Relaxed structures: Fm-3m Al(100) on Fm-3m HfC(100)

13 cells of Al(100) on 10 of HfC(100), with [05-1] along [01-2]; the film is strained by +2.1% and +2.1% in the plane and −2.1% along its normal. The learned potential PET-MAD placed the film on the substrate, for up to three pairs of terminations. DFT then relaxed up to 6 Å on each side of the interface, with the rest of the substrate held and the rest of the film rigid, and the same atoms of each slab alone.

The interface (Al78C50Hf50), relaxed in r2SCAN+rVV10:
178
Lattice="3.2753 9.826 0 -9.826 3.2753 0 0 0 34.56" pbc="T T F"
C -1.639 1.635 6.501
C -8.19 4.91 6.501
C -4.914 4.91 6.501
C -1.639 4.91 6.501
C 1.636 4.91 6.501
C -4.914 8.185 6.501
C -1.639 8.185 6.501
C 1.636 8.185 6.501
C -4.914 11.461 6.501
C -1.639 11.461 6.501
Hf -0.001 0 6.582
Hf -6.551 3.275 6.582
Hf -3.276 3.275 6.582
Hf -0.001 3.275 6.582
Hf -6.551 6.551 6.582
Hf -3.276 6.551 6.582
Hf -0.001 6.551 6.582
Hf -6.551 9.826 6.582
Hf -3.276 9.826 6.582
Hf -0.001 9.826 6.582
Hf -4.912 1.638 8.84
Hf -1.637 1.639 8.84
C -6.553 3.273 8.786
C -3.277 3.273 8.786
C -0.002 3.273 8.786
Hf -8.188 4.914 8.84
Hf -4.912 4.914 8.84
Hf -1.637 4.914 8.84
Hf 1.638 4.914 8.84
C -6.553 6.548 8.786
C -3.277 6.548 8.786
C -0.002 6.549 8.786
Hf -4.912 8.189 8.84
Hf -1.637 8.189 8.84
Hf 1.638 8.189 8.84
C -6.553 9.824 8.786
C -3.277 9.824 8.786
C -0.002 9.824 8.786
C 3.273 9.824 8.786
Hf -4.912 11.464 8.84
Hf 0 0 11.118
C -4.913 1.638 11.118
C -1.638 1.638 11.118
Hf -6.551 3.275 11.118
Hf -3.275 3.275 11.118
Hf 0 3.275 11.118
C -8.188 4.913 11.118
C -4.913 4.913 11.118
C -1.638 4.913 11.118
C 1.638 4.913 11.118
Hf -6.551 6.551 11.118
Hf -3.275 6.551 11.118
Hf 0 6.551 11.118
C -4.913 8.188 11.118
C -1.638 8.188 11.118
C 1.638 8.188 11.118
Hf -6.551 9.826 11.118
Hf -3.275 9.826 11.118
Hf 0 9.826 11.118
C -4.913 11.464 11.118
Hf -4.906 1.639 13.392
Hf -1.625 1.637 13.414
C -6.552 3.28 13.449
C -3.269 3.277 13.446
Hf -8.194 4.92 13.427
Hf -4.915 4.921 13.407
Hf -1.633 4.908 13.408
Hf -8.186 8.18 13.422
Hf -4.918 8.193 13.406
Hf -1.64 8.184 13.397
Hf 1.635 8.192 13.409
C -3.276 9.829 13.443
Hf -4.916 11.474 13.403
C -0.003 0.006 13.473
C 0.004 3.274 13.481
C -0.001 6.547 13.453
C -6.551 6.553 13.475
C -3.277 6.552 13.458
C -6.55 9.828 13.461
C 0.003 9.826 13.453
Hf -6.535 3.272 15.635
Hf -3.266 3.276 15.632
Hf -0.018 6.54 15.645
Hf -3.251 9.835 15.634
Hf -0.013 9.822 15.649
Hf 0.002 3.282 15.729
C -4.904 4.909 15.742
Hf -6.533 6.553 15.712
Hf -3.286 6.563 15.66
C -4.896 8.203 15.736
C -1.651 8.2 15.699
C 1.625 8.187 15.746
Hf 3.255 9.819 15.71
Hf -6.548 9.851 15.654
C -4.906 11.469 15.727
C -1.636 11.454 15.692
C -1.651 1.641 15.796
C -8.179 4.906 15.79
C -1.64 4.918 15.765
C -8.181 8.198 15.778
Al -4.899 1.714 17.708
Al -1.627 8.144 17.719
Al -4.829 8.495 17.729
Al -4.712 11.455 17.729
Al -1.959 1.683 17.843
Al -4.703 4.564 17.765
Al -8.057 4.721 17.811
Al -1.834 5.142 17.808
Al 1.25 7.981 17.767
Al -8.007 8.442 17.811
Al 0.02 3.392 18.703
Al -6.179 6.492 18.718
Al 3.059 9.589 18.716
Al -3.136 9.965 19.444
Al -3.743 6.029 20.086
Al 0.254 5.623 20.23
Al 0.744 9.622 20.197
Al -7.302 10.565 20.191
Al -4.277 2.006 20.286
Al -2.08 3.776 20.293
Al -6.054 4.262 20.269
Al -1.501 7.829 20.342
Al -4.839 12.254 20.349
Al -5.452 8.446 20.365
Al -0.229 1.558 20.548
Al -7.883 6.583 20.573
Al -2.278 1.783 22.312
Al -6.227 2.256 22.307
Al -4.041 4.079 22.264
Al -8.025 4.525 22.34
Al -1.76 5.818 22.27
Al -5.732 6.315 22.293
Al 0.538 7.609 22.261
Al -3.499 8.098 22.257
Al -7.559 8.62 22.308
Al 2.777 9.3 22.299
Al -1.267 9.847 22.256
Al -5.252 10.384 22.306
Al -0.052 3.619 22.382
Al -0.238 1.539 24.25
Al -4.269 2.043 24.25
Al -2.001 3.807 24.25
Al -6.032 4.311 24.25
Al 0.266 5.57 24.25
Al -3.765 6.074 24.25
Al -7.796 6.578 24.25
Al -1.497 7.838 24.25
Al -5.529 8.342 24.25
Al 0.77 9.602 24.25
Al -3.261 10.106 24.25
Al -7.292 10.609 24.25
Al -5.025 12.373 24.25
Al -2.253 1.79 26.228
Al -6.284 2.294 26.228
Al 0.015 3.554 26.228
Al -4.016 4.058 26.228
Al -8.047 4.562 26.228
Al -1.749 5.821 26.228
Al -5.78 6.325 26.228
Al 0.519 7.585 26.228
Al -3.512 8.089 26.228
Al -7.544 8.593 26.228
Al 2.786 9.349 26.228
Al -1.245 9.853 26.228
Al -5.276 10.357 26.228
Al -0.237 1.537 28.224
Al -4.268 2.041 28.224
Al -2 3.805 28.224
Al -6.032 4.309 28.224
Al 0.267 5.569 28.224
Al -3.764 6.072 28.224
Al -7.795 6.576 28.224
Al -1.496 7.836 28.224
Al -5.528 8.34 28.224
Al 0.771 9.6 28.224
Al -3.26 10.104 28.224
Al -7.291 10.608 28.224
Al -5.024 12.371 28.224

The strained slab of Fm-3m Al(100) alone (Al78), relaxed in r2SCAN+rVV10:
78
Lattice="3.2753 9.826 0 -9.826 3.2753 0 0 0 23.04" pbc="T T F"
Al -2.246 1.808 6.612
Al -6.277 2.312 6.612
Al 0.022 3.572 6.612
Al -4.009 4.076 6.612
Al -8.041 4.58 6.612
Al -1.742 5.839 6.612
Al -5.773 6.343 6.612
Al 0.526 7.603 6.612
Al -3.505 8.107 6.612
Al -7.537 8.611 6.612
Al 2.793 9.367 6.612
Al -1.238 9.87 6.612
Al -5.269 10.374 6.612
Al -0.23 1.556 8.591
Al -4.261 2.06 8.591
Al -1.994 3.824 8.591
Al -6.025 4.328 8.591
Al 0.274 5.588 8.591
Al -3.757 6.092 8.591
Al -7.788 6.595 8.591
Al -1.49 7.855 8.591
Al -5.521 8.359 8.591
Al 0.778 9.619 8.591
Al -3.253 10.123 8.591
Al -7.285 10.627 8.591
Al -5.017 12.39 8.591
Al -2.246 1.809 10.557
Al -6.277 2.313 10.557
Al 0.022 3.573 10.557
Al -4.01 4.077 10.557
Al -8.041 4.58 10.557
Al -1.742 5.84 10.557
Al -5.773 6.344 10.557
Al 0.526 7.604 10.557
Al -3.506 8.108 10.557
Al -7.537 8.612 10.557
Al 2.793 9.367 10.557
Al -1.238 9.871 10.557
Al -5.269 10.375 10.557
Al -0.231 1.558 12.512
Al -4.262 2.061 12.512
Al -1.994 3.825 12.512
Al -6.025 4.329 12.512
Al 0.273 5.589 12.512
Al -3.758 6.093 12.512
Al -7.789 6.596 12.512
Al -1.49 7.856 12.512
Al -5.521 8.36 12.512
Al 0.777 9.62 12.512
Al -3.254 10.124 12.512
Al -7.285 10.628 12.512
Al -5.018 12.391 12.512
Al -2.245 1.808 14.49
Al -6.277 2.312 14.49
Al 0.022 3.572 14.49
Al -4.009 4.076 14.49
Al -8.04 4.58 14.49
Al -1.742 5.84 14.49
Al -5.773 6.344 14.49
Al 0.526 7.603 14.49
Al -3.505 8.107 14.49
Al -7.536 8.611 14.49
Al 2.793 9.367 14.49
Al -1.238 9.871 14.49
Al -5.269 10.375 14.49
Al -0.23 1.556 16.486
Al -4.261 2.059 16.486
Al -1.993 3.823 16.486
Al -6.024 4.327 16.486
Al 0.274 5.587 16.486
Al -3.757 6.091 16.486
Al -7.788 6.595 16.486
Al -1.489 7.854 16.486
Al -5.521 8.358 16.486
Al 0.778 9.618 16.486
Al -3.253 10.122 16.486
Al -7.284 10.626 16.486
Al -5.017 12.39 16.486
